Relaxed structures from a DFT study of atomic O adsorbed on Mo(110) precovered with 6.2 O per nm²

They can include metastable forms and reference structures, such as a clean host or a free molecule. Learned potentials proposed many of the starting structures, and made any amorphous part.

A slab (Mo64O8), relaxed in rev-vdW-DF2 with the first 32 atoms held:
72
Lattice="10.9074 0 0 -3.6358 10.2836 0 0 0 20" pbc="T T F"
Mo 0 0 6
Mo 2.727 0 6
Mo 5.454 0 6
Mo 8.181 0 6
Mo -0.909 2.571 6
Mo 1.818 2.571 6
Mo 4.545 2.571 6
Mo 7.272 2.571 6
Mo -1.818 5.142 6
Mo 0.909 5.142 6
Mo 3.636 5.142 6
Mo 6.363 5.142 6
Mo -2.727 7.713 6
Mo 0 7.713 6
Mo 2.727 7.713 6
Mo 5.454 7.713 6
Mo 0.909 1.285 8.226
Mo 3.636 1.285 8.226
Mo 6.363 1.285 8.226
Mo 9.089 1.285 8.226
Mo 0 3.856 8.226
Mo 2.727 3.856 8.226
Mo 5.454 3.856 8.226
Mo 8.181 3.856 8.226
Mo -0.909 6.427 8.226
Mo 1.818 6.427 8.226
Mo 4.545 6.427 8.226
Mo 7.272 6.427 8.226
Mo -1.818 8.998 8.226
Mo 0.909 8.998 8.226
Mo 3.636 8.998 8.226
Mo 6.363 8.998 8.226
Mo 0 0 10.447
Mo 2.727 0 10.447
Mo 5.453 0 10.446
Mo 8.18 0 10.447
Mo -1.818 5.141 10.431
Mo 0.909 5.142 10.431
Mo 3.636 5.142 10.431
Mo 6.363 5.142 10.431
Mo 1.808 2.584 10.495
Mo 4.534 2.583 10.495
Mo 7.261 2.583 10.495
Mo 9.988 2.583 10.495
Mo -2.716 7.701 10.495
Mo 0.01 7.7 10.495
Mo 2.737 7.7 10.495
Mo 5.465 7.701 10.495
Mo 0.97 1.227 12.665
Mo 3.7 1.227 12.664
Mo 6.425 1.228 12.664
Mo 9.153 1.228 12.665
Mo -0.102 3.893 12.694
Mo 2.625 3.893 12.694
Mo 5.351 3.894 12.694
Mo 8.079 3.894 12.695
Mo -0.807 6.391 12.694
Mo 1.92 6.39 12.694
Mo 4.646 6.39 12.694
Mo 7.374 6.391 12.694
Mo -1.881 9.056 12.664
Mo 0.848 9.056 12.665
Mo 3.573 9.056 12.664
Mo 6.3 9.056 12.665
O 1.274 2.851 13.825
O 4.001 2.852 13.826
O 6.728 2.851 13.826
O 9.455 2.852 13.826
O -2.183 7.433 13.826
O 0.544 7.433 13.826
O 3.27 7.432 13.826
O 5.997 7.432 13.826

A slab (Mo64O8), relaxed in rev-vdW-DF2 with the first 32 atoms held:
72
Lattice="10.9074 0 0 -3.6358 10.2836 0 0 0 20" pbc="T T F"
Mo 0 0 6
Mo 2.727 0 6
Mo 5.454 0 6
Mo 8.181 0 6
Mo -0.909 2.571 6
Mo 1.818 2.571 6
Mo 4.545 2.571 6
Mo 7.272 2.571 6
Mo -1.818 5.142 6
Mo 0.909 5.142 6
Mo 3.636 5.142 6
Mo 6.363 5.142 6
Mo -2.727 7.713 6
Mo 0 7.713 6
Mo 2.727 7.713 6
Mo 5.454 7.713 6
Mo 0.909 1.285 8.226
Mo 3.636 1.285 8.226
Mo 6.363 1.285 8.226
Mo 9.089 1.285 8.226
Mo 0 3.856 8.226
Mo 2.727 3.856 8.226
Mo 5.454 3.856 8.226
Mo 8.181 3.856 8.226
Mo -0.909 6.427 8.226
Mo 1.818 6.427 8.226
Mo 4.545 6.427 8.226
Mo 7.272 6.427 8.226
Mo -1.818 8.998 8.226
Mo 0.909 8.998 8.226
Mo 3.636 8.998 8.226
Mo 6.363 8.998 8.226
Mo 5.441 0.009 10.45
Mo 3.661 5.128 10.409
Mo 6.351 5.141 10.431
Mo 0.92 5.151 10.441
Mo 9.076 5.152 10.437
Mo -3.621 10.269 10.426
Mo 2.742 0.007 10.492
Mo -0.904 2.581 10.49
Mo 1.835 2.577 10.492
Mo 4.543 2.584 10.488
Mo 7.273 2.58 10.489
Mo -0.012 7.721 10.512
Mo 2.743 7.708 10.464
Mo 5.471 7.691 10.476
Mo 8.173 7.708 10.502
Mo 4.56 10.268 10.477
Mo 6.395 1.209 12.643
Mo 0.916 1.252 12.641
Mo 1.914 6.34 12.578
Mo 3.601 9.04 12.616
Mo 9.238 1.251 12.654
Mo 2.655 3.846 12.678
Mo -0.105 3.89 12.688
Mo 5.378 3.898 12.682
Mo 8.072 3.898 12.702
Mo -0.826 6.38 12.702
Mo 4.565 6.414 12.655
Mo 7.384 6.378 12.677
Mo 1.015 8.91 12.717
Mo -1.895 9.09 12.703
Mo 6.34 9.088 12.706
Mo 3.761 1.198 12.836
O 1.265 2.846 13.82
O 6.736 2.827 13.807
O 9.435 2.873 13.84
O 0.626 7.239 13.841
O -2.242 7.364 13.844
O 5.041 8.034 13.811
O 4.028 2.885 13.863
O -0.365 9.867 13.889

A slab (Mo64O8), relaxed in rev-vdW-DF2 with the first 32 atoms held:
72
Lattice="10.9074 0 0 -3.6358 10.2836 0 0 0 20" pbc="T T F"
Mo 0 0 6
Mo 2.727 0 6
Mo 5.454 0 6
Mo 8.181 0 6
Mo -0.909 2.571 6
Mo 1.818 2.571 6
Mo 4.545 2.571 6
Mo 7.272 2.571 6
Mo -1.818 5.142 6
Mo 0.909 5.142 6
Mo 3.636 5.142 6
Mo 6.363 5.142 6
Mo -2.727 7.713 6
Mo 0 7.713 6
Mo 2.727 7.713 6
Mo 5.454 7.713 6
Mo 0.909 1.285 8.226
Mo 3.636 1.285 8.226
Mo 6.363 1.285 8.226
Mo 9.089 1.285 8.226
Mo 0 3.856 8.226
Mo 2.727 3.856 8.226
Mo 5.454 3.856 8.226
Mo 8.181 3.856 8.226
Mo -0.909 6.427 8.226
Mo 1.818 6.427 8.226
Mo 4.545 6.427 8.226
Mo 7.272 6.427 8.226
Mo -1.818 8.998 8.226
Mo 0.909 8.998 8.226
Mo 3.636 8.998 8.226
Mo 6.363 8.998 8.226
Mo 0.904 5.146 10.44
Mo 3.642 5.146 10.441
Mo 6.375 5.126 10.408
Mo 9.076 5.136 10.435
Mo 5.457 7.696 10.448
Mo -0.872 10.279 10.434
Mo 4.55 10.271 10.444
Mo 5.471 0 10.467
Mo -0.906 2.569 10.513
Mo 1.826 2.574 10.49
Mo 4.547 2.581 10.501
Mo 7.261 2.576 10.488
Mo 0.007 7.697 10.492
Mo 2.725 7.709 10.493
Mo 8.186 7.693 10.481
Mo -3.621 10.262 10.502
Mo 4.637 6.375 12.57
Mo 1.094 1.17 12.702
Mo 3.703 1.214 12.696
Mo 6.502 1.218 12.672
Mo 9.097 1.25 12.681
Mo 2.615 3.842 12.676
Mo -0.112 3.876 12.706
Mo 5.356 3.883 12.699
Mo 8.085 3.893 12.69
Mo -0.812 6.333 12.681
Mo 1.894 6.359 12.706
Mo 7.285 6.425 12.651
Mo -1.745 9.032 12.679
Mo 0.868 9.033 12.665
Mo 3.702 8.982 12.683
Mo 6.359 9.037 12.688
O 4.004 2.832 13.831
O 1.253 2.882 13.849
O 6.707 2.873 13.832
O 9.424 2.896 13.843
O 3.304 7.341 13.806
O 0.474 7.386 13.83
O 7.888 7.995 13.805
O 10.46 0.354 13.855

A slab (Mo64O7), relaxed in rev-vdW-DF2 with the first 32 atoms held:
71
Lattice="10.9074 0 0 -3.6358 10.2836 0 0 0 20" pbc="T T F"
Mo 0 0 6
Mo 2.727 0 6
Mo 5.454 0 6
Mo 8.181 0 6
Mo -0.909 2.571 6
Mo 1.818 2.571 6
Mo 4.545 2.571 6
Mo 7.272 2.571 6
Mo -1.818 5.142 6
Mo 0.909 5.142 6
Mo 3.636 5.142 6
Mo 6.363 5.142 6
Mo -2.727 7.713 6
Mo 0 7.713 6
Mo 2.727 7.713 6
Mo 5.454 7.713 6
Mo 0.909 1.285 8.226
Mo 3.636 1.285 8.226
Mo 6.363 1.285 8.226
Mo 9.089 1.285 8.226
Mo 0 3.856 8.226
Mo 2.727 3.856 8.226
Mo 5.454 3.856 8.226
Mo 8.181 3.856 8.226
Mo -0.909 6.427 8.226
Mo 1.818 6.427 8.226
Mo 4.545 6.427 8.226
Mo 7.272 6.427 8.226
Mo -1.818 8.998 8.226
Mo 0.909 8.998 8.226
Mo 3.636 8.998 8.226
Mo 6.363 8.998 8.226
Mo 5.442 0.003 10.433
Mo 10.903 0.001 10.429
Mo 0.9 5.133 10.449
Mo 3.643 5.134 10.44
Mo 6.375 5.138 10.439
Mo -1.819 5.151 10.411
Mo 2.717 0.004 10.465
Mo 8.165 0.007 10.472
Mo 1.82 2.569 10.492
Mo 4.538 2.588 10.498
Mo 7.254 2.593 10.476
Mo 9.988 2.577 10.48
Mo -2.719 7.705 10.494
Mo 0.008 7.704 10.5
Mo 2.73 7.695 10.492
Mo 5.463 7.699 10.5
Mo 9.15 1.185 12.58
Mo -0.088 3.918 12.595
Mo -1.931 9.094 12.649
Mo 3.51 9.067 12.649
Mo 3.709 1.216 12.651
Mo 6.379 1.235 12.688
Mo 0.856 1.305 12.71
Mo 2.662 3.906 12.697
Mo 5.395 3.891 12.701
Mo 8.155 3.891 12.67
Mo -0.804 6.401 12.706
Mo 1.94 6.417 12.691
Mo 4.655 6.386 12.703
Mo 7.385 6.385 12.688
Mo 6.308 9.048 12.682
Mo 0.851 9.053 12.687
O 6.91 2.803 13.824
O 1.255 2.929 13.823
O 4.026 2.866 13.823
O -2.172 7.438 13.815
O 0.544 7.444 13.838
O 3.303 7.426 13.837
O 6.011 7.442 13.828
